Relaxed structures: Cu(001) on MgO(001) (rock salt structure)

The metal film is strained to fit the substrate, and the learned potential PET-MAD placed it. DFT then relaxed the substrate's upper half and the film's two nearest planes, with the rest of the film rigid.

The substrate's slab alone (36 Mg and 36 O atoms), relaxed in r2SCAN+rVV10:
72
Lattice="8.8994 0 0 0 8.8994 0 0 0 25.4806" pbc="T T F"
Mg 0 0 5.54
Mg 2.966 0 5.54
Mg 5.933 0 5.54
O 1.483 1.483 5.5
O 4.45 1.483 5.5
O 7.416 1.483 5.5
Mg 0 2.966 5.54
Mg 2.966 2.966 5.54
Mg 5.933 2.966 5.54
O 1.483 4.45 5.5
O 4.45 4.45 5.5
O 7.416 4.45 5.5
Mg 0 5.933 5.54
Mg 2.966 5.933 5.54
Mg 5.933 5.933 5.54
O 1.483 7.416 5.5
O 4.45 7.416 5.5
O 7.416 7.416 5.5
O 0 0 7.622
O 2.966 0 7.622
O 5.933 0 7.622
Mg 1.483 1.483 7.622
Mg 4.45 1.483 7.622
Mg 7.416 1.483 7.622
O 0 2.966 7.622
O 2.966 2.966 7.622
O 5.933 2.966 7.622
Mg 1.483 4.45 7.622
Mg 4.45 4.45 7.622
Mg 7.416 4.45 7.622
O 0 5.933 7.622
O 2.966 5.933 7.622
O 5.933 5.933 7.622
Mg 1.483 7.416 7.622
Mg 4.45 7.416 7.622
Mg 7.416 7.416 7.622
Mg 0 0 9.72
Mg 2.966 0 9.72
Mg 5.933 0 9.72
O 1.483 1.483 9.72
O 4.45 1.483 9.72
O 7.416 1.483 9.72
Mg 0 2.966 9.72
Mg 2.966 2.966 9.72
Mg 5.933 2.966 9.72
O 1.483 4.45 9.72
O 4.45 4.45 9.72
O 7.416 4.45 9.72
Mg 0 5.933 9.72
Mg 2.966 5.933 9.72
Mg 5.933 5.933 9.72
O 1.483 7.416 9.72
O 4.45 7.416 9.72
O 7.416 7.416 9.72
O 0 0 11.841
O 2.966 0 11.841
O 5.933 0 11.841
Mg 1.483 1.483 11.801
Mg 4.45 1.483 11.801
Mg 7.416 1.483 11.801
O 0 2.966 11.841
O 2.966 2.966 11.841
O 5.933 2.966 11.841
Mg 1.483 4.45 11.801
Mg 4.45 4.45 11.801
Mg 7.416 4.45 11.801
O 0 5.933 11.841
O 2.966 5.933 11.841
O 5.933 5.933 11.841
Mg 1.483 7.416 11.801
Mg 4.45 7.416 11.801
Mg 7.416 7.416 11.801

The strained film alone (52 Cu atoms), relaxed in r2SCAN+rVV10:
52
Lattice="8.8994 0 0 0 8.8994 0 0 0 25.4806" pbc="T T F"
Cu 1.359 0.534 14.032
Cu 4.782 1.219 14.032
Cu 8.205 1.903 14.032
Cu 2.729 2.588 14.032
Cu 6.151 3.272 14.032
Cu 0.675 3.957 14.032
Cu 4.098 4.642 14.032
Cu 7.521 5.326 14.032
Cu 2.044 6.011 14.032
Cu 5.467 6.695 14.032
Cu 8.89 7.38 14.032
Cu 3.413 8.065 14.032
Cu 6.836 8.749 14.032
Cu 8.547 0.193 15.819
Cu 3.071 0.878 15.819
Cu 6.494 1.562 15.819
Cu 1.017 2.247 15.819
Cu 4.44 2.931 15.819
Cu 7.863 3.616 15.819
Cu 2.386 4.301 15.819
Cu 5.809 4.985 15.819
Cu 0.332 5.67 15.819
Cu 3.755 6.354 15.819
Cu 7.178 7.039 15.819
Cu 1.701 7.723 15.819
Cu 5.124 8.408 15.819
Cu 1.359 0.536 17.671
Cu 4.782 1.221 17.671
Cu 8.205 1.905 17.671
Cu 2.728 2.59 17.671
Cu 6.151 3.275 17.671
Cu 0.675 3.959 17.671
Cu 4.098 4.644 17.671
Cu 7.52 5.328 17.671
Cu 2.044 6.013 17.671
Cu 5.467 6.697 17.671
Cu 8.89 7.382 17.671
Cu 3.413 8.067 17.671
Cu 6.836 8.751 17.671
Cu 8.547 0.194 19.451
Cu 3.071 0.879 19.451
Cu 6.494 1.563 19.451
Cu 1.017 2.248 19.451
Cu 4.44 2.932 19.451
Cu 7.863 3.617 19.451
Cu 2.386 4.301 19.451
Cu 5.809 4.986 19.451
Cu 0.332 5.671 19.451
Cu 3.755 6.355 19.451
Cu 7.178 7.04 19.451
Cu 1.701 7.724 19.451
Cu 5.124 8.409 19.451
